Relaxed point defects in Cu6Zn3Sn3Se4S8 (Cm)

Each is one defect in a periodic cell, named by the atoms that it adds and removes. Nearby atoms may have rearranged, and its site needn't be the most stable one. Unless it was free, the lattice is the bulk crystal's, which may come from another functional.

One interstitial C atom (CCu24S32Se16Sn12Zn12, charge +2), loosely relaxed in r2SCAN:
97
Lattice="7.7995 -7.7428 -0.0052 7.7995 7.7428 -0.0052 3.8983 0 16.5707" pbc="T T T"
Cu 3.875 -2.076 0.023
Cu 7.842 -1.843 0.007
Cu 7.704 5.895 0.027
Cu 3.878 2.069 0.07
Se 7.872 -3.899 1.303
Se 3.952 -0.007 1.294
Se 11.763 -0.003 1.273
Se 7.854 3.849 1.306
S 11.622 -3.836 1.382
S 7.729 -0.001 1.366
S 15.511 -0.003 1.357
S 11.624 3.839 1.375
Sn 5.82 -3.872 2.801
Zn 9.778 -3.872 2.84
Sn 1.899 0.001 2.804
Zn 5.874 0.003 2.828
Sn 9.727 0.005 2.793
Zn 13.668 0.008 2.82
Sn 5.811 3.871 2.816
Zn 9.778 3.868 2.83
S 9.724 -5.759 4.242
S 9.711 -1.978 4.234
S 5.829 -1.879 4.232
S 13.624 -1.874 4.232
S 5.819 1.882 4.248
S 13.627 1.887 4.237
S 9.728 1.989 4.242
S 9.718 5.756 4.234
Cu 7.777 -5.798 5.417
Cu 3.874 -1.917 5.393
Cu 7.771 -1.921 5.419
Cu 11.67 -1.916 5.386
Cu 3.873 1.944 5.425
Cu 7.778 1.941 5.407
Cu 11.681 1.956 5.414
Cu 7.774 5.834 5.408
Se 11.726 -3.842 6.838
Se 3.764 0.002 6.847
Se 11.591 0.007 6.832
Se 7.68 3.889 6.825
Se 11.787 3.904 6.845
Se 7.679 -3.859 6.855
Se 7.858 0.014 6.864
Se 15.668 0.014 6.865
Sn 9.727 3.955 8.314
Sn 9.709 -3.87 8.378
Zn 13.611 -3.789 8.388
Sn 5.798 0.028 8.351
Zn 9.747 0.026 8.419
Sn 13.616 0.008 8.369
Zn 17.529 0.019 8.462
Zn 13.64 3.871 8.458
S 9.792 1.963 9.765
S 5.752 2.055 9.76
S 9.744 -5.835 9.861
S 5.808 -1.953 9.864
S 13.623 -1.963 9.854
S 9.752 -1.858 9.855
S 13.634 1.979 9.852
S 9.743 5.866 9.861
Cu 7.769 1.766 10.823
Cu 15.583 -1.901 11.045
Cu 15.588 1.781 11.029
Cu 11.692 2.088 11.045
Cu 11.68 -5.66 11.068
Cu 11.682 -2.024 11.075
Cu 7.776 -1.742 11.064
Cu 11.676 5.717 11.077
C 7.751 0.135 11.617
Se 7.845 3.747 12.336
Se 7.848 -3.92 12.364
S 11.61 -3.851 12.445
S 15.54 -0.05 12.388
Se 3.967 0.026 12.413
Se 11.779 0.032 12.366
S 11.612 3.888 12.438
S 7.757 -0.506 13.128
Zn 9.79 -3.907 13.914
Sn 13.594 -3.892 13.865
Zn 13.755 -0.012 13.878
Sn 17.475 -0.013 13.869
Sn 13.58 3.848 13.884
Zn 9.772 3.875 13.88
Zn 5.488 -0.028 14.268
Sn 10.141 -0.022 14.278
S 9.721 -5.777 15.328
S 13.653 -1.895 15.3
S 13.642 1.859 15.315
S 9.713 5.741 15.311
S 5.843 1.924 15.406
S 9.698 2.055 15.414
S 9.753 -2.097 15.464
S 5.785 -1.983 15.454
Cu 11.655 -5.93 16.547
Cu 15.577 -2.045 16.537
Cu 11.686 1.813 16.531
Cu 15.575 2.039 16.542

One interstitial C atom (CCu24S32Se16Sn12Zn12), loosely relaxed in r2SCAN:
97
Lattice="7.7995 -7.7428 -0.0052 7.7995 7.7428 -0.0052 3.8983 0 16.5707" pbc="T T T"
Se 7.97 -3.831 1.181
S 11.708 -3.852 1.344
Se 4.039 0.009 1.266
Se 11.854 0.026 1.285
S 15.613 -0.021 1.255
Se 7.926 3.875 1.265
S 11.728 3.877 1.345
S 7.783 0.007 1.354
Zn 9.831 -3.843 2.749
Sn 1.965 -0.025 2.721
Sn 5.97 -3.973 2.76
Zn 5.942 -0.035 2.833
Sn 9.789 -0.01 2.758
Zn 13.837 0.129 2.804
Sn 5.89 3.9 2.792
Zn 9.88 3.897 2.764
C 13.94 1.855 3.816
S 9.783 -5.755 4.166
S 9.76 -1.993 4.214
S 5.876 -1.932 4.212
S 13.688 -1.832 4.2
S 5.858 1.889 4.224
S 9.718 2.003 4.191
S 9.763 5.761 4.204
Cu 7.835 -5.801 5.24
Cu 11.737 -1.971 5.344
Cu 3.919 -1.93 5.37
Cu 7.814 -1.934 5.412
Cu 3.907 1.928 5.414
Cu 7.794 1.948 5.438
S 13.442 1.957 5.4
Cu 7.823 5.831 5.412
Cu 11.134 1.881 5.891
Se 3.811 -0.012 6.847
Se 7.77 -3.863 6.864
Se 11.797 -3.883 6.855
Se 7.878 0.002 6.885
Se 15.758 -0.005 6.884
Se 7.688 3.894 6.863
Se 11.503 -0.18 6.973
Se 11.652 3.96 6.961
Sn 9.776 -3.851 8.414
Sn 5.825 0.009 8.394
Sn 13.654 -0.002 8.357
Zn 13.657 3.877 8.424
Zn 9.796 -7.737 8.496
Zn 13.644 -3.867 8.468
Sn 9.638 3.939 8.499
Zn 9.672 -0.016 8.568
S 5.863 -1.981 9.845
S 13.67 -1.963 9.849
S 13.66 1.985 9.818
S 9.785 -5.835 9.867
S 9.753 -1.912 9.928
S 9.747 1.913 9.895
S 5.863 1.984 9.862
S 9.751 5.907 9.943
Cu 15.606 1.845 11.023
Cu 11.724 -5.677 11.079
Cu 11.734 -2.026 11.076
Cu 7.78 -1.837 11.088
Cu 15.578 -1.8 11.099
Cu 7.788 1.842 11.086
Cu 11.723 2.059 11.051
Cu 11.732 5.72 11.081
Se 7.896 -3.879 12.39
S 11.676 -3.853 12.447
Se 4.012 0.021 12.402
S 7.757 0.004 12.436
Se 11.807 0.022 12.385
S 15.553 0.041 12.436
Se 7.896 3.888 12.391
S 11.677 3.881 12.434
Zn 9.836 -3.866 13.915
Sn 13.65 -3.848 13.89
Zn 5.944 0.002 13.928
Sn 9.742 0.013 13.869
Zn 13.736 0.025 13.921
Sn 17.538 0.015 13.87
Zn 9.839 3.877 13.903
Sn 13.648 3.866 13.883
S 9.788 -5.751 15.327
S 9.789 -1.97 15.311
S 5.909 -1.892 15.324
S 13.708 -1.856 15.323
S 5.912 1.897 15.321
S 13.68 1.895 15.343
S 9.788 1.996 15.32
S 9.781 5.763 15.311
Cu 11.752 -5.914 16.493
Cu 7.851 -2.049 16.54
Cu 15.645 -2.019 16.542
Cu 11.733 -1.768 16.491
Cu 11.719 1.821 16.537
Cu 7.845 2.072 16.537
Cu 15.628 2.062 16.526
Cu 11.738 5.893 16.478

One interstitial C atom (CCu24S32Se16Sn12Zn12, charge +1, atomic moments summing to 0.8 μB), loosely relaxed in r2SCAN:
97
Lattice="7.7995 -7.7428 -0.0052 7.7995 7.7428 -0.0052 3.8983 0 16.5707" pbc="T T T"
Cu 7.795 -5.912 -0.006
Cu 11.684 -2.046 0.013
Cu 7.811 1.809 0.004
Cu 3.901 2.049 -0.002
Cu 7.82 5.916 0.001
Se 7.893 -3.864 1.296
Se 3.99 -0.004 1.295
Se 11.777 0.01 1.301
Se 7.888 3.863 1.299
S 11.649 -3.875 1.376
S 7.753 -0.009 1.381
S 15.54 0.006 1.361
S 11.659 3.866 1.368
Sn 5.846 -3.879 2.802
Zn 9.807 -3.86 2.838
Sn 1.932 0.018 2.785
Zn 5.905 0 2.834
Sn 9.737 -0.005 2.814
Zn 13.699 -0.01 2.827
Zn 9.816 3.848 2.823
Sn 5.837 3.868 2.805
S 9.75 -5.75 4.245
S 5.879 -1.888 4.247
S 13.637 -1.888 4.246
S 13.653 1.875 4.245
S 9.756 5.759 4.196
S 9.773 -1.984 4.271
S 5.856 1.881 4.252
S 9.778 1.98 4.265
Cu 7.794 -5.848 5.42
Cu 7.819 -1.955 5.445
Cu 3.901 -1.855 5.354
Cu 7.813 1.916 5.412
Cu 3.901 1.958 5.419
Cu 7.813 5.747 5.365
Cu 11.713 -1.881 5.478
Cu 11.729 1.926 5.462
Se 15.785 -0.071 6.812
Se 11.704 3.954 6.783
Se 7.703 -3.911 6.88
Se 11.77 -3.861 6.884
Se 3.877 0.026 6.864
Se 7.943 -0.007 6.881
Se 7.682 3.85 6.852
Se 11.724 0.025 6.959
Zn 5.8 -3.443 8.271
Sn 9.741 -3.865 8.42
Sn 13.836 -0.179 8.419
Zn 2.025 -0.032 8.447
Sn 5.897 0.098 8.397
Sn 9.696 3.884 8.394
Zn 13.645 -3.907 8.467
Zn 9.823 -0.018 8.486
S 12.799 2.453 9.641
C 14.129 1.508 9.8
S 9.799 -5.883 9.856
S 13.69 -2.095 9.924
S 9.766 -1.9 9.896
S 5.871 -1.846 9.901
S 9.585 1.887 9.875
S 5.812 2.004 9.916
S 9.767 5.845 9.88
Cu 15.591 1.645 10.952
Cu 11.68 -5.684 11.136
Cu 11.716 -2.032 11.078
Cu 7.827 -1.88 11.115
Cu 15.637 -1.899 11.117
Cu 11.705 5.768 11.082
Cu 7.707 1.809 11.162
Cu 11.307 2.125 11.335
Se 7.833 -3.968 12.354
Se 3.981 0.026 12.448
Se 11.774 0.023 12.403
S 11.632 -3.844 12.475
S 15.565 -0.064 12.483
S 7.734 -0.043 12.483
Se 7.879 3.841 12.477
S 11.597 3.993 12.542
Zn 9.768 -3.884 13.908
Sn 13.599 -3.871 13.935
Sn 9.711 -0.006 13.924
Zn 13.712 0.009 13.939
Sn 17.537 0 13.943
Sn 13.622 3.862 13.917
Zn 5.912 -0.006 13.971
Zn 9.776 3.887 14.03
S 9.752 -2.004 15.338
S 9.751 -5.742 15.358
S 5.868 -1.9 15.366
S 13.653 -1.872 15.356
S 5.852 1.881 15.373
S 13.652 1.878 15.356
S 9.762 1.97 15.381
S 9.746 5.777 15.41
Cu 11.696 -1.819 16.55
Cu 7.814 -2.058 16.565
Cu 15.599 2.051 16.552

One interstitial Ni atom (Cu24NiS32Se16Sn12Zn12, charge +2), relaxed in r2SCAN:
97
Lattice="7.7995 -7.7428 -0.0052 7.7995 7.7428 -0.0052 3.8983 0 16.5707" pbc="T T T"
Cu 7.794 -5.92 -0.003
Cu 11.679 -2.055 -0.005
Cu 7.809 1.833 0.016
Cu 3.895 2.047 0.004
Cu 11.7 2.042 -0.001
Cu 7.765 5.931 0.012
Se 7.866 -3.865 1.287
Se 3.973 -0.02 1.278
Se 11.775 -0.007 1.295
Se 7.87 3.882 1.315
S 11.631 -3.875 1.373
S 7.73 -0.004 1.373
S 15.533 0.011 1.377
S 11.624 3.857 1.386
Sn 5.822 -3.873 2.804
Zn 9.783 -3.873 2.83
Sn 1.932 -0.006 2.801
Zn 5.878 -0.007 2.83
Sn 9.726 -0.005 2.802
Zn 13.692 0.002 2.836
Sn 5.818 3.869 2.812
Zn 9.788 3.867 2.848
S 9.745 -5.758 4.244
S 9.746 -1.993 4.249
S 5.833 1.876 4.249
S 5.84 -1.884 4.252
S 13.644 -1.882 4.251
S 13.641 1.884 4.251
S 9.731 1.98 4.254
S 9.741 5.758 4.254
Cu 7.799 -5.812 5.422
Cu 3.892 -1.931 5.431
Cu 7.794 -1.933 5.42
Cu 11.697 -1.94 5.426
Cu 3.887 1.932 5.44
Cu 7.78 1.932 5.431
Cu 11.686 1.927 5.421
Cu 7.793 5.805 5.436
Se 7.723 -3.869 6.856
Se 11.788 -3.872 6.883
Se 3.81 -0.002 6.881
Se 7.89 -0.004 6.882
Se 11.615 -0.004 6.873
Se 15.686 0.002 6.877
Se 7.705 3.869 6.872
Se 11.775 3.87 6.866
Sn 9.743 -3.866 8.4
Sn 5.85 -0.002 8.398
Sn 13.649 -0.005 8.398
Sn 9.743 3.872 8.395
Zn 13.664 3.871 8.431
Zn 13.661 -3.872 8.48
Zn 9.766 -0.015 8.477
Zn 17.556 -0.001 8.474
S 13.675 1.999 9.848
S 9.776 -5.844 9.872
S 5.837 -1.997 9.865
S 13.647 -1.977 9.875
S 9.743 -1.896 9.887
S 9.777 1.888 9.863
S 5.865 1.967 9.88
S 9.745 5.846 9.873
Cu 7.827 1.829 11.042
Cu 15.616 1.779 11.013
Cu 11.724 2.079 11.044
Cu 11.718 -5.721 11.074
Cu 11.686 -2.024 11.093
Cu 7.748 -1.847 11.093
Cu 15.592 -1.841 11.073
Cu 11.684 5.706 11.069
S 11.679 -3.88 12.433
Se 3.97 -0.004 12.408
Se 11.89 0.046 12.357
S 15.565 0.001 12.439
Se 7.889 3.855 12.399
S 11.611 3.879 12.445
Se 7.851 -3.897 12.457
S 7.662 0.007 12.454
Ni 8.505 -1.764 13.544
Zn 9.925 -3.946 13.95
Sn 13.641 -3.889 13.895
Zn 13.768 0.014 13.934
Sn 17.526 -0.015 13.895
Sn 9.903 0.124 13.903
Sn 13.552 3.842 13.931
Zn 9.798 3.904 13.94
Zn 5.871 0.006 13.958
S 13.656 -1.884 15.324
S 9.745 -5.786 15.361
S 9.728 -2.088 15.392
S 5.797 -1.897 15.37
S 5.846 1.887 15.369
S 13.65 1.868 15.375
S 9.757 2.031 15.386
S 9.73 5.76 15.366
Cu 7.762 -2.082 16.535
Cu 11.739 -1.814 16.546

One interstitial Ni atom (Cu24NiS32Se16Sn12Zn12), relaxed in r2SCAN:
97
Lattice="7.7995 -7.7428 -0.0052 7.7995 7.7428 -0.0052 3.8983 0 16.5707" pbc="T T T"
Cu 7.788 -5.926 -0.003
Cu 3.908 -2.058 0.001
Cu 3.907 2.057 -0.003
Cu 7.793 5.923 -0.007
Se 7.877 -3.868 1.297
Se 3.98 0 1.301
Se 11.779 0.001 1.294
Se 7.878 3.869 1.299
S 11.638 -3.869 1.377
S 7.744 -0.001 1.379
S 15.538 -0.003 1.374
S 11.639 3.868 1.378
Sn 5.83 -3.882 2.806
Zn 9.791 -3.873 2.83
Sn 1.93 -0.003 2.806
Zn 5.897 -0.005 2.836
Sn 9.735 -0.003 2.802
Zn 13.692 -0.002 2.834
Sn 5.829 3.876 2.806
Zn 9.793 3.871 2.831
S 9.732 -5.755 4.243
S 9.755 -1.993 4.244
S 5.842 1.885 4.25
S 9.757 1.989 4.244
S 9.733 5.752 4.244
S 5.841 -1.891 4.251
S 13.644 -1.882 4.254
S 13.644 1.878 4.256
Cu 7.796 -5.813 5.434
Cu 3.888 -1.948 5.416
Cu 7.801 -1.945 5.407
Cu 11.697 -1.927 5.435
Cu 11.698 1.934 5.433
Cu 3.886 1.955 5.409
Cu 7.803 1.952 5.4
Cu 7.793 5.82 5.435
Se 3.764 0.005 6.824
Se 7.917 0.004 6.823
Se 7.726 -3.872 6.867
Se 11.767 -3.87 6.881
Se 11.609 0.003 6.885
Se 15.669 0.003 6.897
Se 7.727 3.874 6.865
Se 11.767 3.872 6.884
Sn 5.838 -0.005 8.272
Sn 9.738 -3.882 8.427
Zn 13.663 -3.786 8.424
Sn 13.629 -0.005 8.432
Zn 13.663 3.78 8.43
Sn 9.736 3.871 8.429
Zn 9.744 -0.003 8.483
Zn 17.55 -0.002 8.483
S 9.749 -5.861 9.896
S 5.841 -2.105 9.89
S 13.646 -1.976 9.896
S 9.756 -1.895 9.885
S 9.752 1.887 9.888
S 13.647 1.965 9.896
S 5.84 2.101 9.888
S 9.75 5.854 9.893
Ni 6.007 0.013 10.644
Cu 11.712 -5.708 11.086
Cu 11.693 -2.046 11.113
Cu 7.795 -1.84 11.071
Cu 15.599 -1.837 11.101
Cu 7.79 1.833 11.091
Cu 15.596 1.832 11.108
Cu 11.693 2.043 11.11
Cu 11.711 5.707 11.085
Se 7.878 -3.871 12.432
Se 3.998 -0.003 12.423
Se 11.768 -0.002 12.422
Se 7.878 3.866 12.433
S 11.632 -3.877 12.48
S 7.696 -0.012 12.46
S 15.529 -0.004 12.465
S 11.632 3.872 12.48
Sn 13.612 -3.877 13.913
Sn 9.705 -0.002 13.921
Zn 13.7 -0.005 13.941
Sn 17.504 -0.001 13.923
Sn 13.614 3.868 13.911
Zn 9.802 -3.871 13.958
Zn 5.903 -0.009 14
Zn 9.804 3.869 13.959
S 9.743 -5.746 15.375
S 9.755 -1.993 15.375
S 5.853 -1.9 15.385
S 13.649 -1.889 15.356
S 5.85 1.887 15.382
S 13.648 1.879 15.355
S 9.757 1.991 15.374
S 9.745 5.745 15.376
Cu 15.59 -2.054 16.557
Cu 11.699 -1.817 16.558
Cu 11.7 1.816 16.563
Cu 15.589 2.056 16.558

One interstitial Ni atom (Cu24NiS32Se16Sn12Zn12, charge +1, atomic moments summing to 1 μB), loosely relaxed in r2SCAN:
97
Lattice="7.7995 -7.7428 -0.0052 7.7995 7.7428 -0.0052 3.8983 0 16.5707" pbc="T T T"
Se 7.888 -3.865 1.295
Se 3.978 -0.001 1.288
Se 11.79 -0.009 1.281
Se 7.891 3.872 1.273
S 11.644 -3.872 1.37
S 7.733 -0.007 1.364
S 15.545 -0.001 1.365
S 11.636 3.868 1.354
Zn 9.803 -3.957 2.819
Sn 5.823 -3.907 2.778
Sn 1.932 -0.027 2.802
Zn 5.888 -0.012 2.822
Sn 9.729 0.03 2.767
Zn 13.703 -0.013 2.82
Sn 5.846 3.835 2.78
Zn 9.797 3.886 2.82
S 9.741 -2.001 4.236
S 5.789 -1.91 4.22
S 13.695 -1.912 4.218
S 13.638 1.865 4.245
S 9.742 1.999 4.233
S 9.742 -5.791 4.267
S 5.844 1.864 4.252
S 9.743 5.743 4.262
Cu 7.784 -5.847 5.426
Cu 7.687 -2.036 5.381
Cu 11.799 -2.036 5.384
Cu 3.902 1.892 5.43
Cu 7.804 1.967 5.397
Cu 11.682 1.97 5.396
Cu 3.878 -1.948 5.462
Cu 7.812 5.803 5.46
Ni 9.738 -1.42 6.479
Se 11.604 0.024 6.848
Se 7.676 -3.914 6.879
Se 11.804 -3.916 6.889
Se 3.822 -0.016 6.892
Se 7.878 0.025 6.866
Se 15.656 -0.011 6.896
Se 7.7 3.857 6.886
Se 11.779 3.854 6.902
Sn 9.735 -3.777 8.407
Sn 9.736 3.896 8.421
Zn 13.673 -3.892 8.513
Sn 5.823 -0.048 8.465
Sn 13.645 -0.047 8.461
Zn 17.547 0.043 8.48
Zn 13.63 3.85 8.516
Zn 9.757 0.023 8.604
S 9.754 -5.796 9.85
S 5.857 -2.015 9.924
S 13.651 -2.016 9.919
S 9.751 1.93 9.91
S 5.852 1.955 9.896
S 13.655 1.956 9.893
S 9.756 5.876 9.879
S 9.757 -1.87 9.978
Cu 11.684 -5.693 11.072
Cu 11.712 -2.041 11.146
Cu 7.791 -1.832 11.144
Cu 15.615 -1.822 11.099
Cu 7.787 1.836 11.103
Cu 15.619 1.84 11.071
Cu 11.713 2.052 11.095
Cu 11.686 5.708 11.108
Se 7.872 -3.885 12.428
Se 3.974 0.012 12.413
Se 11.78 0.015 12.426
Se 7.878 3.879 12.417
S 11.643 -3.887 12.476
S 7.736 0.012 12.48
S 15.549 0.013 12.452
S 11.637 3.877 12.468
Zn 9.805 -3.882 13.944
Sn 13.624 -3.878 13.908
Zn 5.898 0.004 13.947
Sn 9.717 -0.005 13.915
Zn 13.721 -0.001 13.934
Sn 17.518 -0.002 13.901
Zn 9.804 3.865 13.941
Sn 13.614 3.868 13.908
S 13.658 -1.887 15.347
S 13.653 1.879 15.349
S 9.755 5.753 15.349
S 9.758 -5.763 15.361
S 9.753 -1.995 15.354
S 5.852 -1.885 15.352
S 5.852 1.885 15.362
S 9.752 1.984 15.358
Cu 7.796 -2.052 16.548
Cu 15.603 -2.061 16.541
Cu 11.703 -1.815 16.536
Cu 11.699 1.81 16.547
Cu 15.6 2.049 16.54
Cu 11.7 5.935 16.541
Cu 11.701 -5.922 16.559
Cu 7.8 2.057 16.552

One interstitial Co atom (CoCu24S32Se16Sn12Zn12, charge +3, atomic moments summing to 1.9 μB), loosely relaxed in r2SCAN:
97
Lattice="7.7995 -7.7428 -0.0052 7.7995 7.7428 -0.0052 3.8983 0 16.5707" pbc="T T T"
Se 7.831 -3.882 1.249
S 11.672 -3.88 1.33
Se 3.982 -0.009 1.28
Se 11.771 -0.001 1.284
S 15.505 -0.016 1.349
Se 7.877 3.867 1.296
S 7.714 0.004 1.363
S 11.634 3.866 1.376
Zn 9.788 -3.893 2.663
Sn 1.915 -0.102 2.72
Sn 9.714 0.126 2.74
Sn 5.818 -3.879 2.807
Zn 5.876 0.001 2.841
Zn 13.68 -0.001 2.834
Sn 5.832 3.863 2.807
Zn 9.788 3.883 2.836
S 9.736 -5.762 4.203
S 9.746 -2.019 4.166
S 5.851 -1.892 4.261
S 13.617 -1.893 4.253
S 5.812 1.887 4.269
S 13.656 1.885 4.263
S 9.735 2.017 4.28
S 9.734 5.754 4.266
Cu 7.821 -1.966 5.421
Cu 11.662 -1.966 5.428
Cu 3.896 -1.927 5.43
Cu 7.776 1.927 5.433
Cu 11.696 1.929 5.431
Cu 7.776 5.816 5.427
Cu 7.816 -5.77 5.466
Co 9.732 -3.868 5.517
Cu 3.855 1.976 5.47
Se 3.79 0.005 6.877
Se 7.878 -0.011 6.881
Se 11.589 -0.009 6.867
Se 15.677 0.003 6.882
Se 7.694 3.874 6.866
Se 11.763 3.875 6.877
Se 7.726 -3.856 6.973
Se 11.73 -3.858 6.988
Sn 5.824 -0.002 8.395
Sn 13.624 0 8.39
Sn 9.72 3.87 8.412
Zn 9.744 0.014 8.483
Zn 17.545 -0.017 8.48
Zn 5.998 3.874 8.589
Zn 13.484 3.877 8.581
Sn 9.723 -3.873 8.668
S 5.849 -1.957 9.896
S 13.631 -1.958 9.89
S 9.739 1.896 9.883
S 5.833 1.961 9.892
S 13.651 1.963 9.885
S 9.741 5.843 9.885
S 9.742 -5.921 9.97
S 9.746 -1.825 9.968
Cu 11.705 -5.724 11.135
Cu 11.701 -2.027 11.138
Cu 7.776 -1.824 11.135
Cu 15.588 -1.841 11.083
Cu 7.786 1.836 11.091
Cu 15.569 1.814 11.132
Cu 11.685 2.039 11.081
Cu 11.683 5.699 11.085
Se 7.861 -3.874 12.426
Se 3.973 -0.023 12.431
Se 11.775 0.021 12.425
Se 7.87 3.87 12.416
S 11.639 -3.875 12.472
S 7.726 0.019 12.475
S 15.525 -0.026 12.472
S 11.634 3.868 12.454
Zn 9.801 -3.884 13.942
Sn 13.618 -3.877 13.916
Sn 9.711 -0.003 13.899
Zn 13.698 -0.005 13.949
Sn 17.51 -0.014 13.896
Zn 9.805 3.861 13.936
Sn 13.602 3.864 13.909
Zn 5.899 -0.007 13.951
S 9.739 -5.772 15.347
S 9.742 -1.99 15.344
S 5.85 -1.891 15.363
S 13.64 -1.886 15.361
S 5.841 1.875 15.362
S 13.647 1.879 15.361
S 9.749 1.978 15.35
S 9.745 5.747 15.35
Cu 11.681 -5.952 16.538
Cu 15.596 -2.04 16.541
Cu 11.677 -1.806 16.548
Cu 11.685 1.819 16.547
Cu 7.797 2.029 16.536
Cu 15.601 2.051 16.548
Cu 11.689 5.91 16.542
Cu 7.8 -2.067 16.551

One interstitial Co atom (CoCu24S32Se16Sn12Zn12, charge +1, atomic moments summing to 2 μB), loosely relaxed in r2SCAN:
97
Lattice="7.7995 -7.7428 -0.0052 7.7995 7.7428 -0.0052 3.8983 0 16.5707" pbc="T T T"
Se 7.927 -3.874 1.216
Se 3.961 -0.008 1.278
Se 11.763 -0.007 1.274
Se 7.876 3.866 1.298
S 11.583 3.869 1.287
S 11.645 -3.881 1.378
S 7.765 -0.004 1.36
S 15.567 -0.013 1.356
Sn 5.82 -3.89 2.567
Zn 13.701 -0.152 2.738
Zn 5.9 0.126 2.742
Zn 9.799 -3.882 2.835
Sn 1.938 -0.01 2.825
Sn 9.737 -0.012 2.821
Sn 5.832 3.859 2.806
Zn 9.786 3.861 2.836
S 5.845 -1.796 4.217
S 13.639 1.754 4.226
S 9.716 -5.758 4.262
S 9.723 -2.005 4.263
S 13.645 -1.912 4.265
S 5.843 1.885 4.272
S 9.764 1.983 4.263
S 9.765 5.739 4.261
Co 5.834 -3.894 5.054
Cu 11.682 -1.94 5.434
Cu 3.877 1.926 5.437
Cu 7.809 1.926 5.438
Cu 7.809 5.803 5.438
Cu 7.737 -5.799 5.459
Cu 3.954 -1.975 5.456
Cu 7.745 -1.969 5.458
Cu 11.738 1.945 5.465
Se 7.685 -3.877 6.927
Se 11.779 -3.879 6.875
Se 3.805 -0.01 6.887
Se 7.877 -0.012 6.901
Se 11.602 -0.011 6.891
Se 15.674 -0.013 6.9
Se 7.695 3.862 6.868
Se 11.803 3.858 6.939
Sn 9.785 -3.888 8.447
Sn 5.83 -0.007 8.422
Sn 13.635 -0.015 8.421
Sn 9.679 3.871 8.448
Zn 13.647 -3.884 8.477
Zn 9.75 -0.008 8.494
Zn 17.552 -0.012 8.482
Zn 13.658 3.861 8.602
S 9.754 -5.871 9.89
S 5.854 -1.963 9.92
S 13.65 -1.993 9.871
S 9.756 -1.897 9.891
S 9.748 1.881 9.891
S 13.651 1.942 9.915
S 5.85 1.969 9.878
S 9.748 5.853 9.895
Cu 11.696 -5.71 11.079
Cu 11.704 -2.058 11.082
Cu 7.812 -1.831 11.101
Cu 15.589 -1.837 11.082
Cu 7.79 1.825 11.082
Cu 15.613 1.808 11.093
Cu 11.685 2.028 11.099
Cu 11.683 5.702 11.098
Se 7.88 -3.883 12.408
Se 3.976 0.001 12.413
Se 11.775 -0.019 12.408
Se 7.878 3.865 12.406
S 11.641 -3.884 12.456
S 7.74 0.002 12.461
S 15.54 -0.018 12.458
S 11.631 3.865 12.456
Zn 9.81 -3.886 13.934
Sn 13.621 -3.885 13.887
Zn 5.908 -0.011 13.931
Sn 9.717 0.001 13.898
Zn 13.707 -0.013 13.928
Sn 17.518 -0.024 13.893
Zn 9.803 3.856 13.937
Sn 13.612 3.861 13.884
S 9.756 -5.776 15.345
S 9.755 -1.989 15.342
S 5.836 -1.896 15.336
S 13.671 -1.899 15.336
S 5.866 1.873 15.34
S 13.636 1.875 15.33
S 9.753 1.978 15.355
S 9.752 5.74 15.352
Cu 11.713 -5.954 16.523
Cu 7.785 -2.042 16.502
Cu 11.715 -1.799 16.507
Cu 15.585 2.034 16.503
Cu 11.696 5.91 16.546
Cu 15.603 -2.074 16.552
Cu 11.697 1.822 16.553
Cu 7.8 2.057 16.553

One interstitial Co atom (CoCu24S32Se16Sn12Zn12, charge -1, atomic moments summing to 1.9 μB), loosely relaxed in r2SCAN:
97
Lattice="7.7995 -7.7428 -0.0052 7.7995 7.7428 -0.0052 3.8983 0 16.5707" pbc="T T T"
Cu 7.903 -5.906 0.047
Cu 11.616 2.091 0.005
Cu 7.748 -1.929 0.086
Co 5.398 -3.668 0.321
Se 3.982 0.046 1.288
Se 11.782 0.016 1.273
Se 7.916 3.868 1.317
S 11.247 3.959 1.297
Se 8.189 -3.893 1.423
S 11.7 -3.851 1.392
S 7.754 -0.015 1.36
S 15.56 -0.024 1.358
Sn 5.919 -3.91 2.738
Sn 1.943 0.009 2.803
Zn 5.913 -0.043 2.832
Sn 9.745 -0.003 2.789
Zn 13.71 -0.004 2.824
Sn 5.881 3.853 2.788
Zn 9.997 -3.849 2.969
Zn 9.695 3.905 3.011
S 5.88 -1.918 4.235
S 13.67 -1.892 4.235
S 5.866 1.855 4.238
S 13.675 1.865 4.243
S 9.792 -5.782 4.296
S 9.793 -1.941 4.305
S 9.759 1.957 4.287
S 9.754 5.812 4.324
Cu 7.816 -5.807 5.424
Cu 3.95 -1.936 5.43
Cu 7.812 -1.939 5.42
Cu 7.798 1.916 5.441
Cu 11.732 1.923 5.426
Cu 11.75 -1.92 5.452
Cu 3.946 1.916 5.459
Cu 7.786 5.829 5.464
Se 7.705 -3.873 6.858
Se 11.778 -3.876 6.872
Se 3.834 -0.017 6.898
Se 7.885 -0.011 6.901
Se 11.628 0.005 6.896
Se 15.683 0.014 6.907
Se 7.706 3.865 6.859
Se 11.789 3.863 6.865
Sn 9.731 -3.886 8.397
Sn 5.855 -0.015 8.433
Sn 13.649 -0.003 8.434
Sn 9.742 3.858 8.387
Zn 13.65 -3.879 8.46
Zn 9.759 -0.014 8.487
Zn 17.566 -0.012 8.484
Zn 13.653 3.862 8.468
S 9.75 -5.852 9.873
S 5.857 -2.003 9.875
S 13.64 -2.003 9.858
S 9.751 -1.915 9.87
S 9.749 1.891 9.865
S 5.853 1.983 9.86
S 13.65 1.985 9.871
S 9.756 5.822 9.86
Cu 15.602 -1.878 11.043
Cu 11.703 -5.733 11.066
Cu 11.695 -2.048 11.076
Cu 7.802 -1.844 11.079
Cu 7.797 1.834 11.061
Cu 15.599 1.791 11.075
Cu 11.695 2.024 11.072
Cu 11.695 5.682 11.074
Se 7.887 -3.895 12.401
S 11.663 -3.89 12.43
S 15.467 -0.062 12.38
Se 3.941 -0.023 12.353
S 7.718 0.004 12.403
Se 11.746 -0.01 12.38
Se 7.878 3.856 12.411
S 11.638 3.852 12.437
Zn 5.859 0.029 13.808
Zn 9.837 -3.866 13.879
Sn 13.626 -3.877 13.905
Sn 9.68 0.05 13.896
Zn 13.69 -0.038 13.862
Zn 9.817 3.893 13.934
Sn 13.612 3.86 13.883
Sn 17.453 0.081 13.966
S 5.757 -1.836 15.244
S 13.609 -1.887 15.337
S 13.626 1.846 15.288
S 5.879 1.858 15.31
S 9.747 -2.021 15.375
S 9.766 2.035 15.363
S 9.724 5.694 15.364
S 9.808 -5.449 15.601
Cu 15.563 -2.052 16.526
Cu 7.626 -1.909 16.476
Cu 7.805 2.1 16.538
Cu 11.656 5.907 16.541
Cu 11.704 1.816 16.556
